Relaxed surfaces of AuNi2Sn4 (R-3m)

Miller indices refer to the conventional cell with roughly a = 4.2 Å, c = 26.6 Å. A slab's termination, or an adsorbate's site, needn't be the most stable one. Unless it was free, the lattice is the bulk crystal's, which may come from another functional.

A (0001) slab (1 Au, 2 Ni and 4 Sn atoms), relaxed in RPBE:
7
Lattice="4.3354 0 0 -2.1677 3.7545 0 0 0 21.5168" pbc="T T F"
Sn 0 0 7.166
Ni 0 2.503 8.09
Sn 2.168 1.252 9.148
Au 0 2.503 10.758
Sn 0 0 12.369
Ni 0 2.503 13.427
Sn 2.168 1.252 14.351

A (0001) slab with C added as an adsorbate (3 Au, 1 C, 6 Ni and 12 Sn atoms), relaxed in RPBE with the first 12 atoms held:
22
Lattice="0 7.5091 0 -6.503 3.7545 0 0 0 21.5168" pbc="T T F"
Sn 0 0 5.916
Sn -2.168 3.755 5.916
Sn -4.335 7.509 5.916
Ni -4.335 2.503 6.84
Ni 0 2.503 6.84
Ni -2.168 6.258 6.84
Sn -2.168 1.252 7.898
Sn -4.335 5.006 7.898
Sn 0 5.006 7.898
Au -4.335 2.503 9.508
Au 0 2.503 9.508
Au -2.168 6.258 9.508
Sn -6.482 3.767 10.882
Sn -1.944 3.869 11.234
Sn -4.124 7.645 11.234
Ni -4.257 2.958 12.227
Ni -6.07 6.099 12.227
Ni -1.933 6.393 12.184
C -5.093 4.569 12.527
Sn -2.005 1.408 13.215
Sn -6.286 8.823 13.215
Sn -3.604 5.428 13.961

A (0001) slab with C added as an adsorbate (3 Au, 1 C, 6 Ni and 12 Sn atoms), relaxed in RPBE with the first 12 atoms held:
22
Lattice="0 7.5091 0 -6.503 3.7545 0 0 0 21.5168" pbc="T T F"
Sn 0 0 5.916
Sn -2.168 3.755 5.916
Sn -4.335 7.509 5.916
Ni -4.335 2.503 6.84
Ni 0 2.503 6.84
Ni -2.168 6.258 6.84
Sn -2.168 1.252 7.898
Sn -4.335 5.006 7.898
Sn 0 5.006 7.898
Au -4.335 2.503 9.508
Au 0 2.503 9.508
Au -2.168 6.258 9.508
Sn -2.22 3.785 11.212
Sn 0 7.449 11.212
Sn -4.283 7.539 11.212
Ni 0 2.503 11.982
Ni -4.335 2.503 12.283
Ni -2.168 6.258 12.283
Sn -2.05 1.32 13.44
Sn 0 4.87 13.44
Sn -4.453 5.074 13.44
C 0 2.503 13.806

A (0001) slab with C added as an adsorbate (3 Au, 1 C, 6 Ni and 12 Sn atoms), relaxed in RPBE with the first 12 atoms held:
22
Lattice="0 7.5091 0 -6.503 3.7545 0 0 0 21.5168" pbc="T T F"
Sn 0 0 5.916
Sn -2.168 3.755 5.916
Sn -4.335 7.509 5.916
Ni -4.335 2.503 6.84
Ni 0 2.503 6.84
Ni -2.168 6.258 6.84
Sn -2.168 1.252 7.898
Sn -4.335 5.006 7.898
Sn 0 5.006 7.898
Au -4.335 2.503 9.508
Au 0 2.503 9.508
Au -2.168 6.258 9.508
Sn -6.487 3.772 11.141
Sn -2.145 3.768 11.132
Sn -4.313 7.514 11.141
Ni -4.396 9.977 12.104
Ni -6.439 6.22 12.21
Ni -2.168 6.332 12.21
Sn -0.114 4.94 13.242
Sn -2.063 1.316 13.395
Sn -4.227 5.064 13.395
C -3.643 2.903 13.649

A (0001) slab (3 Au, 6 Ni and 12 Sn atoms), relaxed in RPBE with the first 12 atoms held:
21
Lattice="0 7.5091 0 -6.503 3.7545 0 0 0 21.5168" pbc="T T F"
Sn 0 0 5.916
Sn -2.168 3.755 5.916
Sn -4.335 7.509 5.916
Ni -4.335 2.503 6.84
Ni 0 2.503 6.84
Ni -2.168 6.258 6.84
Sn -2.168 1.252 7.898
Sn -4.335 5.006 7.898
Sn 0 5.006 7.898
Au -4.335 2.503 9.508
Au 0 2.503 9.508
Au -2.168 6.258 9.508
Sn -2.168 3.753 11.074
Sn -4.337 7.509 11.074
Sn -0.002 7.508 11.075
Ni -0.003 2.5 12.169
Ni -2.171 6.256 12.17
Ni -4.339 10.011 12.169
Sn -4.338 5.004 13.086
Sn -0.002 5.004 13.085
Sn -2.17 8.76 13.085
